Relaxed surfaces of Co4AlGe3 (R3)

Miller indices refer to the conventional cell with roughly a = 6.5 Å, c = 8.1 Å. A slab's termination, or an adsorbate's site, needn't be the most stable one. Unless it was free, the lattice is the bulk crystal's, which may come from another functional.

A (2-1-13) slab (5 Al, 20 Co and 15 Ge atoms, net moment 14.8 μB), relaxed in r2SCAN with the first 20 atoms held:
40
Lattice="4.5971 0 0 0.0578 10.2274 0 0 0 22.8938" pbc="T T F"
Ge 0.186 3.821 5.72
Ge 1.079 1.092 5.941
Co 1.211 8.886 5.982
Co 0.216 6.182 6.115
Ge 2.583 7.013 6.092
Al 3.466 9.681 6.076
Co 2.462 4.623 6.274
Co 3.493 2.006 6.417
Co 1.209 2.641 7.844
Ge 0.218 7.93 7.848
Co 0.186 0.086 8.004
Ge 1.131 5.179 8.116
Al 3.439 3.574 8.2
Co 2.481 8.715 8.342
Ge 2.587 0.847 8.404
Co 3.483 6.098 8.416
Ge 0.251 1.823 9.892
Co 1.242 6.762 9.911
Co 0.223 4.18 10.05
Ge 1.172 9.284 10.169
Co 2.487 2.588 10.339
Al 3.466 7.66 10.269
Ge 2.656 4.991 10.513
Co 3.565 10.209 10.451
Co 1.21 0.648 11.942
Ge 0.331 5.981 12.015
Co 0.263 8.317 12.105
Ge 1.198 3.14 12.207
Al 3.469 1.533 12.301
Co 2.564 6.694 12.428
Co 3.607 4.089 12.496
Ge 2.641 9.084 12.603
Co 1.323 4.744 13.888
Co 0.258 2.196 14.135
Ge 0.306 10.056 14.194
Co 2.509 0.619 14.315
Al 3.597 5.567 14.422
Ge 1.322 7.17 14.536
Co 3.641 8.06 14.466
Ge 2.615 2.988 14.688

A (2-1-13) slab (5 Al, 20 Co and 15 Ge atoms, net moment 14.9 μB), relaxed in r2SCAN with the first 21 atoms held:
40
Lattice="4.5971 0 0 0.0578 10.2274 0 0 0 22.8938" pbc="T T F"
Ge 2.61 2.988 5.697
Ge 1.319 7.172 5.861
Co 3.639 8.059 5.926
Al 3.592 5.569 5.971
Co 2.508 0.616 6.069
Co 0.253 2.195 6.245
Ge 0.306 10.054 6.193
Co 1.318 4.746 6.499
Ge 2.642 9.083 7.79
Co 3.601 4.091 7.895
Co 2.561 6.692 7.968
Al 3.47 1.531 8.079
Ge 1.187 3.139 8.17
Co 0.262 8.315 8.288
Co 1.21 0.646 8.442
Ge 0.326 5.979 8.38
Ge 2.644 4.98 9.892
Co 3.577 10.209 9.926
Co 2.48 2.591 10.017
Al 3.468 7.66 10.132
Ge 1.172 9.284 10.225
Co 0.236 4.18 10.335
Ge 0.255 1.825 10.512
Co 1.227 6.757 10.468
Ge 2.589 0.847 11.991
Co 3.482 6.098 11.974
Co 2.48 8.714 12.05
Al 3.444 3.576 12.19
Ge 1.133 5.181 12.273
Co 0.187 0.086 12.39
Ge 0.218 7.929 12.542
Co 1.213 2.643 12.552
Co 3.496 2.007 13.974
Co 2.463 4.624 14.116
Co 0.216 6.182 14.275
Ge 2.584 7.012 14.299
Al 3.466 9.681 14.317
Co 1.211 8.885 14.41
Ge 1.081 1.092 14.452
Ge 0.188 3.823 14.671

A (2-1-13) slab with O added as an adsorbate (10 Al, 40 Co, 30 Ge and 1 O atoms, net moment 28.7 μB), relaxed in r2SCAN with the first 42 atoms held:
81
Lattice="9.1942 0 0 0.0578 10.2274 0 0 0 22.8938" pbc="T T F"
Ge 2.61 2.988 5.697
Ge 7.207 2.988 5.697
Ge 1.319 7.172 5.861
Ge 5.916 7.172 5.861
Co 3.639 8.059 5.926
Co 8.236 8.059 5.926
Al 3.592 5.569 5.971
Al 8.189 5.569 5.971
Co 2.508 0.616 6.069
Co 7.105 0.616 6.069
Co 0.253 2.195 6.245
Co 4.85 2.195 6.245
Ge 0.306 10.054 6.193
Ge 4.903 10.054 6.193
Co 1.318 4.746 6.499
Co 5.916 4.746 6.499
Ge 2.642 9.083 7.79
Ge 7.239 9.083 7.79
Co 3.601 4.091 7.895
Co 8.198 4.091 7.895
Co 2.561 6.692 7.968
Co 7.158 6.692 7.968
Al 3.47 1.531 8.079
Al 8.067 1.531 8.079
Ge 1.187 3.139 8.17
Ge 5.784 3.139 8.17
Co 0.262 8.315 8.288
Co 4.859 8.315 8.288
Co 1.21 0.646 8.442
Co 5.807 0.646 8.442
Ge 0.326 5.979 8.38
Ge 4.924 5.979 8.38
Ge 2.644 4.98 9.892
Ge 7.241 4.98 9.892
Co 3.577 10.209 9.926
Co 8.174 10.209 9.926
Co 2.48 2.591 10.017
Co 7.077 2.591 10.017
Al 3.468 7.66 10.132
Al 8.066 7.66 10.132
Ge 1.172 9.284 10.225
Ge 5.769 9.284 10.225
Co 0.229 4.189 10.341
Co 4.829 4.174 10.333
Ge 0.25 1.826 10.515
Ge 4.856 1.818 10.509
Co 1.23 6.762 10.466
Co 5.83 6.751 10.492
Ge 7.205 0.835 12.011
Ge 2.586 0.87 11.981
Co 3.466 6.084 11.963
Co 8.11 6.102 12.018
Co 2.497 8.734 12.059
Co 7.098 8.7 12.076
Al 8.028 3.549 12.199
Al 3.426 3.568 12.189
Ge 5.711 5.143 12.273
Ge 1.112 5.201 12.295
Co 0.189 0.081 12.45
Co 4.79 0.084 12.36
Ge 0.259 7.949 12.447
Co 1.187 2.661 12.543
Ge 4.805 7.922 12.517
Co 5.806 2.614 12.551
Co 3.5 2 13.948
Co 8.133 1.982 14.024
Co 2.427 4.607 14.119
Co 7.007 4.563 14.097
Ge 7.004 6.913 14.181
Ge 2.672 6.978 14.219
Co 4.78 6.111 14.253
Al 3.49 9.734 14.315
Ge 5.674 1.072 14.428
Co 1.31 8.82 14.388
Co 5.76 8.874 14.379
Al 8.05 9.602 14.436
Ge 1.159 1.153 14.456
Co 0.152 6.531 14.51
Ge 0.105 3.973 14.629
Ge 4.764 3.81 14.694
O 8.979 8.365 15.357

A (2-1-13) slab with O added as an adsorbate (10 Al, 40 Co, 30 Ge and 1 O atoms, net moment 29.2 μB), relaxed in r2SCAN with the first 42 atoms held:
81
Lattice="9.1942 0 0 0.0578 10.2274 0 0 0 22.8938" pbc="T T F"
Ge 2.61 2.988 5.697
Ge 7.207 2.988 5.697
Ge 1.319 7.172 5.861
Ge 5.916 7.172 5.861
Co 3.639 8.059 5.926
Co 8.236 8.059 5.926
Al 3.592 5.569 5.971
Al 8.189 5.569 5.971
Co 2.508 0.616 6.069
Co 7.105 0.616 6.069
Co 0.253 2.195 6.245
Co 4.85 2.195 6.245
Ge 0.306 10.054 6.193
Ge 4.903 10.054 6.193
Co 1.318 4.746 6.499
Co 5.916 4.746 6.499
Ge 2.642 9.083 7.79
Ge 7.239 9.083 7.79
Co 3.601 4.091 7.895
Co 8.198 4.091 7.895
Co 2.561 6.692 7.968
Co 7.158 6.692 7.968
Al 3.47 1.531 8.079
Al 8.067 1.531 8.079
Ge 1.187 3.139 8.17
Ge 5.784 3.139 8.17
Co 0.262 8.315 8.288
Co 4.859 8.315 8.288
Co 1.21 0.646 8.442
Co 5.807 0.646 8.442
Ge 0.326 5.979 8.38
Ge 4.924 5.979 8.38
Ge 2.644 4.98 9.892
Ge 7.241 4.98 9.892
Co 3.577 10.209 9.926
Co 8.174 10.209 9.926
Co 2.48 2.591 10.017
Co 7.077 2.591 10.017
Al 3.468 7.66 10.132
Al 8.066 7.66 10.132
Ge 1.172 9.284 10.225
Ge 5.769 9.284 10.225
Co 0.235 4.189 10.316
Co 4.839 4.176 10.331
Ge 0.247 1.823 10.5
Ge 4.858 1.817 10.513
Co 1.229 6.766 10.467
Co 5.827 6.759 10.473
Ge 2.575 0.848 11.979
Ge 7.206 0.836 12.01
Co 3.489 6.082 11.958
Co 8.085 6.099 11.97
Co 2.461 8.701 12.081
Co 7.082 8.713 12.08
Al 3.45 3.556 12.176
Al 8.045 3.574 12.176
Ge 1.137 5.186 12.256
Ge 5.736 5.169 12.27
Co 4.772 0.08 12.386
Co 0.193 0.087 12.47
Co 1.213 2.681 12.468
Ge 0.206 7.95 12.541
Ge 4.806 7.921 12.528
Co 5.819 2.627 12.555
Co 3.481 1.982 13.966
Co 8.12 2.009 13.966
Co 2.465 4.581 14.092
Co 7.062 4.601 14.109
Co 0.186 6.17 14.25
Ge 2.638 6.941 14.238
Co 4.835 6.144 14.265
Ge 7.124 6.998 14.269
Al 3.407 9.684 14.316
Ge 5.659 1.074 14.446
Ge 1.172 1.254 14.429
Co 5.745 8.868 14.405
Co 1.191 8.726 14.524
Al 7.984 9.787 14.522
Ge 0.202 3.831 14.649
Ge 4.762 3.802 14.675
O 9.122 9.158 15.684

A (2-1-13) slab with O added as an adsorbate (10 Al, 40 Co, 30 Ge and 1 O atoms, net moment 30 μB), relaxed in r2SCAN with the first 40 atoms held:
81
Lattice="9.1942 0 0 0.0578 10.2274 0 0 0 22.8938" pbc="T T F"
Ge 0.186 3.821 5.72
Ge 4.784 3.821 5.72
Ge 1.079 1.092 5.941
Ge 5.676 1.092 5.941
Co 1.211 8.886 5.982
Co 5.808 8.886 5.982
Co 0.216 6.182 6.115
Co 4.813 6.182 6.115
Ge 2.583 7.013 6.092
Ge 7.18 7.013 6.092
Al 3.466 9.681 6.076
Al 8.063 9.681 6.076
Co 2.462 4.623 6.274
Co 7.059 4.623 6.274
Co 3.493 2.006 6.417
Co 8.09 2.006 6.417
Co 1.209 2.641 7.844
Co 5.806 2.641 7.844
Ge 0.218 7.93 7.848
Ge 4.815 7.93 7.848
Co 0.186 0.086 8.004
Co 4.783 0.086 8.004
Ge 1.131 5.179 8.116
Ge 5.729 5.179 8.116
Al 3.439 3.574 8.2
Al 8.036 3.574 8.2
Co 2.481 8.715 8.342
Co 7.078 8.715 8.342
Ge 2.587 0.847 8.404
Ge 7.184 0.847 8.404
Co 3.483 6.098 8.416
Co 8.081 6.098 8.416
Ge 0.251 1.823 9.892
Ge 4.848 1.823 9.892
Co 1.242 6.762 9.911
Co 5.839 6.762 9.911
Co 0.223 4.18 10.05
Co 4.82 4.18 10.05
Ge 1.172 9.284 10.169
Ge 5.769 9.284 10.169
Co 2.495 2.584 10.33
Co 7.084 2.588 10.339
Al 3.468 7.658 10.287
Al 8.061 7.666 10.267
Co 8.165 10.209 10.449
Ge 2.663 4.998 10.522
Ge 7.243 4.992 10.507
Co 3.569 10.205 10.458
Co 1.223 0.647 11.942
Co 5.826 0.653 11.943
Ge 0.32 5.959 11.975
Ge 4.916 6.006 12.055
Co 0.265 8.308 12.093
Co 4.874 8.342 12.136
Ge 1.185 3.112 12.172
Ge 5.786 3.169 12.199
Al 3.482 1.541 12.302
Al 8.072 1.523 12.3
Co 7.181 6.693 12.423
Co 3.589 4.116 12.518
Co 8.183 4.074 12.482
Co 2.535 6.7 12.472
Ge 2.629 9.069 12.598
Ge 7.272 9.086 12.636
Co 1.274 4.685 13.845
Co 5.877 4.768 13.921
Co 0.248 2.221 14.121
Co 4.835 2.288 14.141
Ge 0.379 10.072 14.239
Ge 5.006 10.177 14.193
Co 2.58 0.588 14.321
Co 7.185 0.621 14.344
Al 8.145 5.512 14.425
Ge 6.014 7.159 14.539
Co 8.33 8.055 14.494
Co 3.741 8.22 14.52
Al 3.563 5.526 14.55
Ge 1.209 6.92 14.566
Ge 2.562 2.944 14.685
Ge 7.195 2.983 14.684
O 2.881 6.887 15.586

A (2-1-13) slab (10 Al, 40 Co and 30 Ge atoms, net moment 29.7 μB), relaxed in r2SCAN with the first 42 atoms held:
80
Lattice="9.1942 0 0 0.0578 10.2274 0 0 0 22.8938" pbc="T T F"
Ge 2.61 2.988 5.697
Ge 7.207 2.988 5.697
Ge 1.319 7.172 5.861
Ge 5.916 7.172 5.861
Co 3.639 8.059 5.926
Co 8.236 8.059 5.926
Al 3.592 5.569 5.971
Al 8.189 5.569 5.971
Co 2.508 0.616 6.069
Co 7.105 0.616 6.069
Co 0.253 2.195 6.245
Co 4.85 2.195 6.245
Ge 0.306 10.054 6.193
Ge 4.903 10.054 6.193
Co 1.318 4.746 6.499
Co 5.916 4.746 6.499
Ge 2.642 9.083 7.79
Ge 7.239 9.083 7.79
Co 3.601 4.091 7.895
Co 8.198 4.091 7.895
Co 2.561 6.692 7.968
Co 7.158 6.692 7.968
Al 3.47 1.531 8.079
Al 8.067 1.531 8.079
Ge 1.187 3.139 8.17
Ge 5.784 3.139 8.17
Co 0.262 8.315 8.288
Co 4.859 8.315 8.288
Co 1.21 0.646 8.442
Co 5.807 0.646 8.442
Ge 0.326 5.979 8.38
Ge 4.924 5.979 8.38
Ge 2.644 4.98 9.892
Ge 7.241 4.98 9.892
Co 3.577 10.209 9.926
Co 8.174 10.209 9.926
Co 2.48 2.591 10.017
Co 7.077 2.591 10.017
Al 3.468 7.66 10.132
Al 8.066 7.66 10.132
Ge 1.172 9.284 10.225
Ge 5.769 9.284 10.225
Co 0.235 4.181 10.336
Co 4.832 4.179 10.338
Ge 0.255 1.825 10.516
Ge 4.849 1.824 10.512
Co 1.228 6.761 10.468
Co 5.829 6.755 10.476
Ge 7.182 0.842 11.986
Ge 2.588 0.851 11.988
Co 3.475 6.096 11.97
Co 8.106 6.095 11.993
Co 7.077 8.713 12.047
Co 2.482 8.717 12.053
Al 3.443 3.58 12.201
Al 8.029 3.571 12.185
Ge 1.142 5.182 12.272
Ge 5.722 5.179 12.277
Co 0.183 0.093 12.392
Co 4.782 0.077 12.389
Ge 0.22 7.945 12.525
Ge 4.82 7.921 12.543
Co 1.213 2.646 12.567
Co 5.803 2.626 12.555
Co 3.499 2.007 13.972
Co 8.089 1.999 13.971
Co 2.457 4.649 14.135
Co 7.027 4.6 14.086
Co 0.266 6.233 14.341
Co 4.809 6.167 14.275
Ge 7.155 6.951 14.34
Ge 2.658 7.054 14.331
Al 3.462 9.693 14.311
Al 8.047 9.657 14.303
Co 1.199 8.874 14.409
Co 5.809 8.853 14.42
Ge 1.07 1.081 14.454
Ge 5.668 1.071 14.458
Ge 0.107 3.849 14.638
Ge 4.816 3.819 14.684
